Relaxed surfaces of TiO2 (Pbca)

Miller indices refer to the conventional cell with roughly a = 9.2 Å, b = 5.5 Å, c = 5.2 Å. A slab's termination, or an adsorbate's site, needn't be the most stable one. Unless it was free, the lattice is the bulk crystal's, which may come from another functional.

A (210) slab with H2O added as an adsorbate (2 H, 49 O and 24 Ti atoms), relaxed in r2SCAN with the first 24 atoms held:
75
Lattice="5.1352 0 0 0 14.2617 0 0 0 24.1899" pbc="T T F"
O 1.741 3.41 6.214
O 2.85 6.903 6.162
O 0.818 10.542 6.214
O 4.845 14.033 6.162
O 4.213 4.321 6.757
O 3.482 11.451 6.756
O 2.405 0.836 6.915
O 0.155 7.967 6.915
Ti 4.309 6.228 7.02
Ti 3.385 13.358 7.019
Ti 3.157 2.664 7.07
Ti 4.537 9.795 7.069
Ti 0.684 0.312 7.624
O 4.96 2.043 7.578
Ti 1.876 7.443 7.624
O 2.734 9.174 7.579
Ti 0.721 3.823 7.667
O 0.958 5.696 7.718
Ti 1.838 10.954 7.667
O 1.601 12.827 7.718
O 2.374 3.157 8.601
O 3.491 6.514 8.557
O 0.185 10.288 8.601
O 4.203 13.645 8.556
O 0.941 0.548 9.646
O 4.924 3.93 9.609
O 2.773 11.053 9.606
O 1.618 7.675 9.672
O 3.526 1.408 10.394
O 4.174 8.539 10.418
Ti 3.325 3.286 10.465
Ti 3.222 6.823 10.479
Ti 4.381 10.411 10.452
Ti 4.461 13.957 10.492
O 2.367 5.064 10.58
O 0.201 12.196 10.571
O 4.931 6.24 11.111
O 2.764 13.371 11.1
Ti 1.804 0.898 11.228
Ti 0.665 4.5 11.194
Ti 1.893 11.626 11.184
O 1.606 2.767 11.293
Ti 0.745 8.026 11.286
O 0.959 9.898 11.299
O 4.193 3.627 12.041
O 3.521 10.776 12.033
O 0.206 0.242 12.077
O 2.367 7.36 12.088
O 2.759 1.013 13.088
O 0.938 4.788 13.128
O 1.639 11.924 13.121
O 4.99 8.118 13.156
Ti 3.324 7.501 13.939
Ti 4.41 0.344 14.028
O 3.543 5.613 13.96
O 2.416 9.249 14.031
Ti 3.261 10.943 14.021
O 4.166 12.735 13.981
O 0.176 2.127 14.114
Ti 4.46 3.867 14.066
Ti 1.975 1.509 14.617
Ti 0.809 12.199 14.646
Ti 1.765 5.076 14.661
O 2.739 3.337 14.772
Ti 0.605 8.593 14.83
O 4.956 10.465 14.774
O 0.924 14.104 14.928
O 1.668 6.969 14.95
O 3.39 0.763 15.479
O 0.301 4.405 15.524
O 4.239 7.905 15.523
O 2.255 11.475 15.534
H 1.903 10.103 16.459
H 2.387 8.653 16.749
O 1.58 9.185 16.664

A (210) slab with H2O added as an adsorbate (2 H, 49 O and 24 Ti atoms), relaxed in r2SCAN with the first 24 atoms held:
75
Lattice="5.1352 0 0 0 14.2617 0 0 0 24.1899" pbc="T T F"
O 1.741 3.41 6.214
O 2.85 6.903 6.162
O 0.818 10.542 6.214
O 4.845 14.033 6.162
O 4.213 4.321 6.757
O 3.482 11.451 6.756
O 2.405 0.836 6.915
O 0.155 7.967 6.915
Ti 4.309 6.228 7.02
Ti 3.385 13.358 7.019
Ti 3.157 2.664 7.07
Ti 4.537 9.795 7.069
Ti 0.684 0.312 7.624
O 4.96 2.043 7.578
Ti 1.876 7.443 7.624
O 2.734 9.174 7.579
Ti 0.721 3.823 7.667
O 0.958 5.696 7.718
Ti 1.838 10.954 7.667
O 1.601 12.827 7.718
O 2.374 3.157 8.601
O 3.491 6.514 8.557
O 0.185 10.288 8.601
O 4.203 13.645 8.556
O 0.939 0.548 9.647
O 4.94 3.927 9.629
O 1.615 7.668 9.638
O 2.767 11.061 9.611
O 3.523 1.409 10.387
Ti 3.353 3.29 10.43
O 4.166 8.533 10.384
Ti 3.246 6.806 10.484
Ti 4.365 10.417 10.464
Ti 4.458 13.954 10.494
O 2.38 5.06 10.599
O 0.187 12.195 10.583
O 4.933 6.232 11.115
O 2.759 13.371 11.107
Ti 1.803 0.899 11.229
Ti 0.746 8.024 11.208
Ti 1.887 11.622 11.196
O 1.612 2.768 11.302
Ti 0.702 4.481 11.278
O 0.95 9.895 11.285
O 4.194 3.608 12.047
O 3.498 10.754 12.042
O 0.2 0.248 12.078
O 2.348 7.381 12.065
O 2.747 1.008 13.086
O 4.909 8.149 13.067
O 1.612 11.904 13.133
O 0.934 4.756 13.195
O 3.488 5.592 13.894
Ti 3.241 7.44 13.943
Ti 4.39 0.335 14.03
Ti 4.439 3.867 13.999
O 4.145 12.728 13.977
O 0.152 2.133 14.134
O 2.349 9.249 14.101
Ti 3.216 10.96 14.073
Ti 1.957 1.503 14.615
Ti 0.538 8.615 14.612
Ti 0.788 12.192 14.666
O 2.717 3.315 14.767
Ti 1.75 5.049 14.844
O 4.937 10.447 14.785
O 1.616 6.98 14.91
O 0.9 14.099 14.927
O 3.367 0.748 15.478
O 4.261 7.83 15.454
O 2.245 11.515 15.531
O 0.203 4.437 15.572
H 3.819 4.911 16.542
O 2.96 5.372 16.656
H 3.215 6.309 16.666

A (210) slab with NH3 added as an adsorbate (3 H, 1 N, 48 O and 24 Ti atoms), relaxed in r2SCAN with the first 24 atoms held:
76
Lattice="5.1352 0 0 0 14.2617 0 0 0 24.1899" pbc="T T F"
O 1.741 3.41 6.214
O 2.85 6.903 6.162
O 0.818 10.542 6.214
O 4.845 14.033 6.162
O 4.213 4.321 6.757
O 3.482 11.451 6.756
O 2.405 0.836 6.915
O 0.155 7.967 6.915
Ti 4.309 6.228 7.02
Ti 3.385 13.358 7.019
Ti 3.157 2.664 7.07
Ti 4.537 9.795 7.069
Ti 0.684 0.312 7.624
O 4.96 2.043 7.578
Ti 1.876 7.443 7.624
O 2.734 9.174 7.579
Ti 0.721 3.823 7.667
O 0.958 5.696 7.718
Ti 1.838 10.954 7.667
O 1.601 12.827 7.718
O 2.374 3.157 8.601
O 3.491 6.514 8.557
O 0.185 10.288 8.601
O 4.203 13.645 8.556
O 4.919 3.924 9.607
O 1.617 7.677 9.644
O 2.772 11.062 9.607
O 0.94 0.544 9.673
O 3.52 1.409 10.413
O 4.167 8.539 10.393
Ti 3.312 3.279 10.457
Ti 3.234 6.823 10.492
Ti 4.371 10.418 10.465
Ti 4.476 13.964 10.479
O 2.358 5.066 10.575
O 0.192 12.199 10.579
O 4.929 6.241 11.101
O 2.763 13.373 11.11
Ti 0.664 4.491 11.183
Ti 0.753 8.03 11.222
Ti 1.895 11.637 11.184
Ti 1.815 0.892 11.293
O 1.6 2.768 11.299
O 0.954 9.899 11.287
O 4.175 3.638 12.038
O 3.503 10.762 12.041
O 0.191 0.244 12.093
O 2.351 7.378 12.076
O 2.713 1 13.145
O 0.915 4.791 13.12
O 4.931 8.15 13.083
O 1.617 11.915 13.118
Ti 4.357 0.373 13.96
Ti 4.431 3.837 14.038
O 3.52 5.614 13.966
Ti 3.279 7.483 14.018
O 4.139 12.749 13.963
O 0.143 2.131 14.084
O 2.378 9.264 14.112
Ti 3.229 11.001 14.06
Ti 1.743 5.078 14.643
Ti 0.577 8.644 14.612
Ti 0.788 12.209 14.646
Ti 1.935 1.486 14.814
O 2.732 3.349 14.794
O 4.947 10.471 14.771
O 1.636 6.983 14.929
O 0.892 14.095 14.926
O 3.435 0.774 15.529
O 0.282 4.402 15.529
O 4.301 7.896 15.475
O 2.248 11.542 15.521
H 0.635 2.907 16.709
N 0.993 1.951 16.785
H 0.196 1.33 16.89
H 1.588 1.87 17.598

A (210) slab with NH3 added as an adsorbate (3 H, 1 N, 48 O and 24 Ti atoms), relaxed in r2SCAN with the first 24 atoms held:
76
Lattice="5.1352 0 0 0 14.2617 0 0 0 24.1899" pbc="T T F"
O 1.741 3.41 6.214
O 2.85 6.903 6.162
O 0.818 10.542 6.214
O 4.845 14.033 6.162
O 4.213 4.321 6.757
O 3.482 11.451 6.756
O 2.405 0.836 6.915
O 0.155 7.967 6.915
Ti 4.309 6.228 7.02
Ti 3.385 13.358 7.019
Ti 3.157 2.664 7.07
Ti 4.537 9.795 7.069
Ti 0.684 0.312 7.624
O 4.96 2.043 7.578
Ti 1.876 7.443 7.624
O 2.734 9.174 7.579
Ti 0.721 3.823 7.667
O 0.958 5.696 7.718
Ti 1.838 10.954 7.667
O 1.601 12.827 7.718
O 2.374 3.157 8.601
O 3.491 6.514 8.557
O 0.185 10.288 8.601
O 4.203 13.645 8.556
O 4.918 3.923 9.608
O 1.617 7.677 9.644
O 2.772 11.061 9.606
O 0.941 0.544 9.671
O 3.519 1.408 10.412
O 4.167 8.539 10.392
Ti 3.314 3.28 10.459
Ti 3.233 6.823 10.491
Ti 4.371 10.418 10.464
Ti 4.473 13.961 10.481
O 2.358 5.066 10.575
O 0.192 12.198 10.579
O 4.929 6.24 11.101
O 2.763 13.371 11.109
Ti 0.664 4.493 11.184
Ti 0.753 8.031 11.222
Ti 1.895 11.635 11.185
Ti 1.813 0.895 11.287
O 1.599 2.767 11.3
O 0.954 9.898 11.287
O 4.176 3.636 12.04
O 3.502 10.759 12.04
O 0.19 0.243 12.09
O 2.351 7.377 12.076
O 2.713 1 13.145
O 0.917 4.789 13.119
O 4.932 8.149 13.083
O 1.616 11.913 13.119
Ti 4.356 0.369 13.962
Ti 4.43 3.837 14.042
O 3.519 5.614 13.963
Ti 3.28 7.481 14.017
O 4.139 12.746 13.96
O 0.147 2.129 14.086
O 2.378 9.262 14.111
Ti 3.229 10.999 14.06
Ti 1.741 5.079 14.643
Ti 0.578 8.644 14.612
Ti 0.788 12.208 14.647
Ti 1.931 1.484 14.805
O 2.73 3.35 14.79
O 4.947 10.47 14.771
O 1.636 6.984 14.929
O 0.892 14.093 14.925
O 3.432 0.769 15.525
O 0.279 4.409 15.527
O 4.301 7.896 15.475
O 2.248 11.537 15.52
H 0.163 1.393 16.85
N 1.012 1.949 16.789
H 0.732 2.93 16.763
H 1.585 1.77 17.604

A (210) slab with NH3 added as an adsorbate (3 H, 1 N, 48 O and 24 Ti atoms), relaxed in r2SCAN with the first 24 atoms held:
76
Lattice="5.1352 0 0 0 14.2617 0 0 0 24.1899" pbc="T T F"
O 1.741 3.41 6.214
O 2.85 6.903 6.162
O 0.818 10.542 6.214
O 4.845 14.033 6.162
O 4.213 4.321 6.757
O 3.482 11.451 6.756
O 2.405 0.836 6.915
O 0.155 7.967 6.915
Ti 4.309 6.228 7.02
Ti 3.385 13.358 7.019
Ti 3.157 2.664 7.07
Ti 4.537 9.795 7.069
Ti 0.684 0.312 7.624
O 4.96 2.043 7.578
Ti 1.876 7.443 7.624
O 2.734 9.174 7.579
Ti 0.721 3.823 7.667
O 0.958 5.696 7.718
Ti 1.838 10.954 7.667
O 1.601 12.827 7.718
O 2.374 3.157 8.601
O 3.491 6.514 8.557
O 0.185 10.288 8.601
O 4.203 13.645 8.556
O 0.942 0.54 9.641
O 4.925 3.927 9.61
O 1.62 7.679 9.644
O 2.758 11.059 9.629
O 3.526 1.403 10.386
O 4.169 8.542 10.388
Ti 4.341 10.426 10.435
Ti 3.325 3.283 10.463
Ti 3.236 6.824 10.494
Ti 4.447 13.939 10.488
O 2.369 5.064 10.581
O 0.181 12.193 10.598
O 4.934 6.239 11.101
O 2.761 13.366 11.116
Ti 1.808 0.89 11.212
Ti 0.671 4.491 11.19
Ti 0.754 8.032 11.221
O 1.607 2.765 11.288
O 0.951 9.899 11.302
Ti 1.858 11.612 11.278
O 4.193 3.626 12.042
O 0.208 0.247 12.072
O 2.356 7.379 12.077
O 3.508 10.747 12.052
O 2.788 1.023 13.066
O 0.938 4.784 13.129
O 4.939 8.133 13.076
O 1.629 11.893 13.184
Ti 4.446 0.329 13.973
O 3.542 5.604 13.971
Ti 3.297 7.472 14.024
Ti 3.245 11 14.013
O 4.193 12.733 13.956
O 0.201 2.132 14.102
Ti 4.468 3.846 14.064
O 2.401 9.263 14.126
Ti 2.012 1.502 14.599
Ti 0.595 8.638 14.598
Ti 1.761 5.071 14.661
O 4.975 10.44 14.749
O 2.749 3.332 14.781
Ti 0.801 12.193 14.832
O 1.656 6.975 14.932
O 0.952 14.124 14.903
O 3.424 0.741 15.459
O 0.305 4.396 15.529
O 4.324 7.887 15.474
O 2.33 11.542 15.574
H 3.9 12.096 16.667
N 4.858 12.426 16.805
H 4.801 13.407 17.059
H 0.138 11.911 17.572

A (210) slab (48 O and 24 Ti atoms), relaxed in r2SCAN with the first 24 atoms held:
72
Lattice="5.1352 0 0 0 14.2617 0 0 0 24.1899" pbc="T T F"
O 1.741 3.41 6.214
O 2.85 6.903 6.162
O 0.818 10.542 6.214
O 4.845 14.033 6.162
O 4.213 4.321 6.757
O 3.482 11.451 6.756
O 2.405 0.836 6.915
O 0.155 7.967 6.915
Ti 4.309 6.228 7.02
Ti 3.385 13.358 7.019
Ti 3.157 2.664 7.07
Ti 4.537 9.795 7.069
Ti 0.684 0.312 7.624
O 4.96 2.043 7.578
Ti 1.876 7.443 7.624
O 2.734 9.174 7.579
Ti 0.721 3.823 7.667
O 0.958 5.696 7.718
Ti 1.838 10.954 7.667
O 1.601 12.827 7.718
O 2.374 3.157 8.601
O 3.491 6.514 8.557
O 0.185 10.288 8.601
O 4.203 13.645 8.556
O 0.939 0.546 9.648
O 4.924 3.929 9.613
O 1.619 7.677 9.648
O 2.771 11.06 9.613
O 3.523 1.407 10.395
O 4.172 8.538 10.395
Ti 3.324 3.285 10.464
Ti 3.237 6.821 10.494
Ti 4.37 10.416 10.463
Ti 4.457 13.952 10.493
O 2.366 5.064 10.584
O 0.193 12.195 10.584
O 4.933 6.24 11.108
O 2.761 13.371 11.108
Ti 1.802 0.891 11.229
Ti 0.67 4.487 11.199
Ti 0.757 8.022 11.229
Ti 1.89 11.618 11.198
O 1.603 2.767 11.297
O 0.956 9.898 11.296
O 4.186 3.628 12.044
O 3.508 10.758 12.044
O 0.203 0.245 12.078
O 2.356 7.376 12.078
O 2.752 1.016 13.091
O 0.924 4.79 13.135
O 4.942 8.147 13.09
O 1.635 11.92 13.135
Ti 4.403 0.349 14.025
O 3.526 5.609 13.972
Ti 3.29 7.48 14.025
O 4.169 12.739 13.971
O 0.166 2.13 14.112
Ti 4.442 3.86 14.068
O 2.393 9.261 14.113
Ti 3.252 10.991 14.068
Ti 1.969 1.507 14.623
Ti 0.59 8.638 14.623
Ti 1.741 5.075 14.672
Ti 0.818 12.206 14.672
O 2.722 3.338 14.777
O 4.973 10.469 14.777
O 1.646 6.984 14.935
O 0.913 14.115 14.935
O 3.385 0.762 15.479
O 0.282 4.402 15.53
O 4.309 7.894 15.479
O 2.278 11.534 15.53
